Relaxed crystal structures

IrAuGa (P4mm), relaxed in r2SCAN:
{"group": "P4mm", "cell": {"a": 2.967, "c": 10.377}, "sites": [["Ir", "1a", 0, 0, 0], ["Ga", "1b", 0.5, 0.5, 0.1362], ["Ir", "1a", 0, 0, 0.2966], ["Ga", "1b", 0.5, 0.5, 0.4424], ["Au", "1a", 0, 0, 0.6154], ["Au", "1b", 0.5, 0.5, 0.8106]]}

Ir4Hg2Al3 (I4/mmm), relaxed in r2SCAN:
{"group": "I4/mmm", "cell": {"a": 2.984, "c": 31.006}, "sites": [["Al", "2a", 0, 0, 0], ["Ir", "4e", 0, 0, 0.4523], ["Al", "4e", 0, 0, 0.0984], ["Ir", "4e", 0, 0, 0.3576], ["Hg", "4e", 0, 0, 0.2085]]}

Ir2Au4Be2Al (I4/mmm), relaxed in r2SCAN:
{"group": "I4/mmm", "cell": {"a": 2.903, "c": 30.041}, "sites": [["Al", "2a", 0, 0, 0], ["Ir", "4e", 0, 0, 0.4488], ["Be", "4e", 0, 0, 0.0921], ["Au", "4e", 0, 0, 0.3556], ["Au", "4e", 0, 0, 0.2151]]}

Ir10Cu2Au18Be10Al5 (I4/m), relaxed in r2SCAN:
{"group": "I4/m", "cell": {"a": 6.481, "c": 29.649}, "sites": [["Al", "2a", 0, 0, 0], ["Al", "8h", 0.3999, 0.1999, 0], ["Ir", "4e", 0, 0, 0.4482], ["Ir", "16i", 0.4002, 0.2, 0.448], ["Be", "4e", 0, 0, 0.0938], ["Be", "16i", 0.3995, 0.2, 0.0935], ["Au", "4e", 0, 0, 0.3543], ["Au", "16i", 0.4017, 0.2027, 0.3533], ["Cu", "4e", 0, 0, 0.2167], ["Au", "16i", 0.393, 0.2008, 0.2166]]}

Ir2Cu2Au2Be2Al (I4/mmm), relaxed in r2SCAN:
{"group": "I4/mmm", "cell": {"a": 2.881, "c": 27.859}, "sites": [["Al", "2a", 0, 0, 0], ["Ir", "4e", 0, 0, 0.4439], ["Be", "4e", 0, 0, 0.1003], ["Cu", "4e", 0, 0, 0.3512], ["Au", "4e", 0, 0, 0.2112]]}

Ir10Cu4Au16Be10Al5 (I4/m), relaxed in r2SCAN:
{"group": "I4/m", "cell": {"a": 6.456, "c": 29.403}, "sites": [["Al", "2a", 0, 0, 0], ["Al", "8h", 0.4008, 0.2022, 0], ["Ir", "4e", 0, 0, 0.4456], ["Ir", "16i", 0.3999, 0.1999, 0.4477], ["Be", "4e", 0, 0, 0.0948], ["Be", "16i", 0.4, 0.1991, 0.0947], ["Cu", "4e", 0, 0, 0.353], ["Au", "16i", 0.385, 0.2002, 0.3531], ["Cu", "4e", 0, 0, 0.2159], ["Au", "16i", 0.3965, 0.2035, 0.2162]]}

Ir10Au16Be14Zn4Al (I4/m), relaxed in r2SCAN:
{"group": "I4/m", "cell": {"a": 6.386, "c": 29.464}, "sites": [["Al", "2a", 0, 0, 0], ["Be", "8h", 0.4013, 0.2049, 0], ["Ir", "4e", 0, 0, 0.4503], ["Ir", "16i", 0.3978, 0.1949, 0.4521], ["Be", "4e", 0, 0, 0.0883], ["Be", "16i", 0.3945, 0.1968, 0.0878], ["Zn", "4e", 0, 0, 0.3548], ["Au", "16i", 0.3839, 0.198, 0.3574], ["Zn", "4e", 0, 0, 0.2152], ["Au", "16i", 0.3905, 0.1993, 0.2146]]}

Ir10Pt2Au16Be10Cd2Al5 (I4/m), relaxed in r2SCAN:
{"group": "I4/m", "cell": {"a": 6.47, "c": 30.198}, "sites": [["Al", "2a", 0, 0, 0], ["Al", "8h", 0.3985, 0.1987, 0], ["Ir", "4e", 0, 0, 0.4505], ["Ir", "16i", 0.4018, 0.1997, 0.4486], ["Be", "4e", 0, 0, 0.0918], ["Be", "16i", 0.4025, 0.2091, 0.0926], ["Pt", "4e", 0, 0, 0.3592], ["Au", "16i", 0.3938, 0.2007, 0.3559], ["Cd", "4e", 0, 0, 0.2149], ["Au", "16i", 0.4043, 0.2015, 0.2146]]}

Ir10Cu2Au16Be12Cd2Al3 (C2/m), relaxed in r2SCAN:
{"group": "I2/m", "cell": {"a": 6.439, "b": 29.812, "c": 6.43, "beta": 90.04}, "sites": [["Al", "2a", 0, 0, 0], ["Al", "4i", 0.3995, 0, 0.2044], ["Be", "4i", 0.7992, 0, 0.4027], ["Ir", "4g", 0, 0.4489, 0], ["Ir", "8j", 0.4037, 0.4508, 0.1947], ["Ir", "8j", 0.7994, 0.45, 0.3956], ["Be", "4g", 0, 0.0904, 0], ["Be", "8j", 0.394, 0.09, 0.1982], ["Be", "8j", 0.7982, 0.0904, 0.4023], ["Cu", "4g", 0, 0.357, 0], ["Au", "8j", 0.379, 0.3574, 0.1971], ["Au", "8j", 0.8042, 0.3572, 0.3775], ["Cd", "4g", 0, 0.2136, 0], ["Au", "8j", 0.4025, 0.2138, 0.2016], ["Au", "8j", 0.7988, 0.214, 0.403]]}

Ir10Cu2Au16Be12Cd2Al3 (Cm), relaxed in r2SCAN:
{"group": "Im", "cell": {"a": 6.436, "b": 29.829, "c": 6.433, "beta": 89.99}, "sites": [["Al", "2a", 0, 0, 0], ["Al", "2a", 0.399, 0, 0.2033], ["Al", "2a", 0.6037, 0, 0.7993], ["Be", "2a", 0.7996, 0, 0.4041], ["Be", "2a", 0.2018, 0, 0.6001], ["Ir", "4b", 0.001, 0.4506, 0.0016], ["Ir", "4b", 0.4048, 0.4496, 0.1965], ["Ir", "4b", 0.596, 0.4509, 0.8076], ["Ir", "4b", 0.7998, 0.4499, 0.3977], ["Ir", "4b", 0.2009, 0.4499, 0.6056], ["Be", "4b", -0.0003, 0.0903, 0.002], ["Be", "4b", 0.3925, 0.0899, 0.2021], ["Be", "4b", 0.608, 0.0899, 0.8004], ["Be", "4b", 0.7983, 0.0904, 0.4032], ["Be", "4b", 0.2047, 0.0902, 0.5999], ["Cu", "4b", 0.399, 0.358, 0.1987], ["Au", "4b", 0.0199, 0.3574, 0.0059], ["Au", "4b", 0.7791, 0.357, 0.3965], ["Au", "4b", 0.2022, 0.3571, 0.5815], ["Au", "4b", 0.5975, 0.3575, 0.8206], ["Cd", "4b", -0.0023, 0.215, 0.0039], ["Au", "4b", 0.4004, 0.2129, 0.2042], ["Au", "4b", 0.6015, 0.2139, 0.8031], ["Au", "4b", 0.8027, 0.2136, 0.4076], ["Au", "4b", 0.1949, 0.2137, 0.6063]]}
